Relaxed structures: Fm-3m Al(100) on I4/mmm Ca2ZnN2(001)

8 cells of Al(100) on 5 of Ca2ZnN2(001), with [010] along [2-10]; the film is strained by +0.1% and +0.1% in the plane and −0.1% along its normal. The learned potential PET-MAD placed the film on the substrate, for up to three pairs of terminations. DFT then relaxed up to 6 Å on each side of the interface, with the rest of the substrate held and the rest of the film rigid, and the same atoms of each slab alone.

The interface (Al48Ca40N40Zn20), relaxed in r2SCAN+rVV10:
148
Lattice="3.5633 7.1265 0 -7.1265 3.5633 0 0 0 50.4" pbc="T T F"
Ca 0.001 0.002 7.216
Ca -3.562 3.565 7.216
Ca 0.001 3.565 7.216
Ca -3.562 7.128 7.216
Ca 0.001 7.128 7.216
N -1.784 1.784 7.458
N -5.347 5.347 7.458
N -1.784 5.347 7.458
N 1.78 5.347 7.458
N -1.784 8.911 7.458
Zn -1.78 1.784 9.284
Zn -5.344 5.347 9.284
Zn -1.78 5.347 9.284
Zn 1.783 5.347 9.284
Zn -1.78 8.91 9.284
N -1.779 1.78 11.104
N -5.343 5.343 11.104
N -1.779 5.343 11.104
N 1.784 5.343 11.104
N -1.779 8.906 11.104
Ca 0 -0.001 11.307
Ca -3.563 3.562 11.307
Ca 0 3.562 11.307
Ca -3.563 7.126 11.307
Ca 0 7.126 11.307
Ca -1.782 1.782 13.473
Ca -5.345 5.345 13.473
Ca -1.782 5.345 13.473
Ca 1.782 5.345 13.473
Ca -1.782 8.908 13.473
N 0 0 13.686
N -3.563 3.563 13.686
N 0 3.563 13.686
N -3.563 7.127 13.686
N 0 7.127 13.686
Zn 0 0 15.512
Zn -3.563 3.563 15.512
Zn 0 3.563 15.512
Zn -3.563 7.127 15.512
Zn 0 7.127 15.512
N 0 0 17.339
N -3.563 3.563 17.339
N 0 3.563 17.339
N -3.563 7.127 17.339
N 0 7.127 17.339
Ca -1.782 1.782 17.551
Ca -5.345 5.345 17.551
Ca -1.782 5.345 17.551
Ca 1.782 5.345 17.551
Ca -1.782 8.908 17.551
Ca 0 0 19.738
Ca -3.563 3.563 19.738
Ca 0 3.563 19.738
Ca -3.563 7.127 19.738
Ca 0 7.127 19.738
N -1.782 1.782 19.951
N -5.345 5.345 19.951
N -1.782 5.345 19.951
N 1.782 5.345 19.951
N -1.782 8.908 19.951
Zn -1.782 1.782 21.777
Zn -5.345 5.345 21.777
Zn -1.782 5.345 21.777
Zn 1.782 5.345 21.777
Zn -1.782 8.908 21.777
N -1.782 1.782 23.603
N -5.345 5.345 23.603
N -1.782 5.345 23.603
N 1.782 5.345 23.603
N -1.782 8.908 23.603
Ca 0 0 23.816
Ca -3.563 3.563 23.816
Ca 0 3.563 23.816
Ca -3.563 7.127 23.816
Ca 0 7.127 23.816
Ca -1.769 1.773 25.981
Ca -5.358 5.342 26.012
Ca -1.766 5.345 26.011
Ca 1.772 5.351 25.983
Ca -1.78 8.907 26.02
N -7.121 3.562 26.116
N 0.001 3.562 26.108
N -0.004 7.126 26.116
N -3.562 3.562 26.384
N -3.561 7.125 26.391
Zn 0.006 3.558 27.917
Zn 0.003 7.165 27.925
Zn -3.556 10.643 27.925
Zn -3.522 3.576 28.206
Zn -3.591 7.105 28.213
N 0.011 3.554 29.705
N 0.001 7.191 29.716
N -3.544 10.608 29.716
Ca -1.705 1.686 30.128
N -3.502 3.576 30.076
Ca -5.553 5.296 30.144
Ca -1.549 5.381 30.14
Ca 1.721 5.419 30.14
N -3.6 7.098 30.086
Ca -1.777 8.904 30.233
Al -3.406 3.73 31.928
Al -3.685 6.94 31.942
Al 0.698 2.384 33.205
Al -5.737 3.23 33.244
Al -0.567 4.883 33.218
Al -1.338 7.577 33.243
Al -2.18 1.457 33.264
Al 2.275 5.779 33.259
Al -0.401 0.523 35.177
Al -3.961 2.312 35.164
Al -1.305 3.175 35.188
Al 1.402 4.076 35.198
Al -4.818 4.978 35.173
Al -2.218 5.827 35.173
Al 0.487 6.73 35.172
Al -3.076 8.5 35.175
Al 0.492 2.286 37.148
Al -5.745 3.177 37.141
Al -0.399 4.963 37.148
Al -1.291 7.633 37.139
Al -2.188 1.384 37.179
Al -3.07 4.062 37.164
Al 2.28 5.869 37.179
Al -3.964 6.746 37.169
Al -0.4 0.506 39.215
Al -3.963 2.288 39.215
Al -1.291 3.179 39.215
Al 1.382 4.069 39.215
Al -4.854 4.96 39.215
Al -2.181 5.851 39.215
Al 0.491 6.742 39.215
Al -3.072 8.523 39.215
Al -2.185 1.396 41.225
Al 0.488 2.286 41.225
Al -5.748 3.177 41.225
Al -3.075 4.068 41.225
Al -0.403 4.959 41.225
Al 2.269 5.85 41.225
Al -3.966 6.74 41.225
Al -1.294 7.631 41.225
Al -0.403 0.504 43.252
Al -3.966 2.286 43.252
Al -1.293 3.176 43.252
Al 1.379 4.067 43.252
Al -4.857 4.958 43.252
Al -2.184 5.849 43.252
Al 0.488 6.74 43.252
Al -3.075 8.521 43.252

The strained slab of Fm-3m Al(100) alone (Al48), relaxed in r2SCAN+rVV10:
48
Lattice="3.5633 7.1265 0 -7.1265 3.5633 0 0 0 24" pbc="T T F"
Al -2.172 1.396 6.918
Al 0.501 2.287 6.918
Al -5.735 3.178 6.918
Al -3.063 4.069 6.918
Al -0.39 4.96 6.918
Al 2.282 5.85 6.918
Al -3.953 6.741 6.918
Al -1.281 7.632 6.918
Al -0.39 0.505 8.924
Al -3.953 2.287 8.924
Al -1.281 3.178 8.924
Al 1.391 4.069 8.924
Al -4.844 4.96 8.924
Al -2.172 5.85 8.924
Al 0.501 6.741 8.924
Al -3.063 8.523 8.924
Al -2.172 1.396 10.929
Al 0.501 2.287 10.929
Al -5.735 3.178 10.929
Al -3.062 4.069 10.929
Al -0.39 4.96 10.929
Al 2.283 5.85 10.929
Al -3.953 6.741 10.929
Al -1.281 7.632 10.929
Al -0.39 0.505 13.009
Al -3.953 2.287 13.009
Al -1.28 3.178 13.009
Al 1.392 4.069 13.009
Al -4.844 4.96 13.009
Al -2.171 5.85 13.009
Al 0.501 6.741 13.009
Al -3.062 8.523 13.009
Al -2.174 1.395 15.02
Al 0.498 2.286 15.02
Al -5.738 3.177 15.02
Al -3.065 4.067 15.02
Al -0.393 4.958 15.02
Al 2.28 5.849 15.02
Al -3.956 6.74 15.02
Al -1.284 7.631 15.02
Al -0.392 0.503 17.047
Al -3.956 2.285 17.047
Al -1.283 3.176 17.047
Al 1.389 4.067 17.047
Al -4.846 4.957 17.047
Al -2.174 5.848 17.047
Al 0.498 6.739 17.047
Al -3.065 8.521 17.047
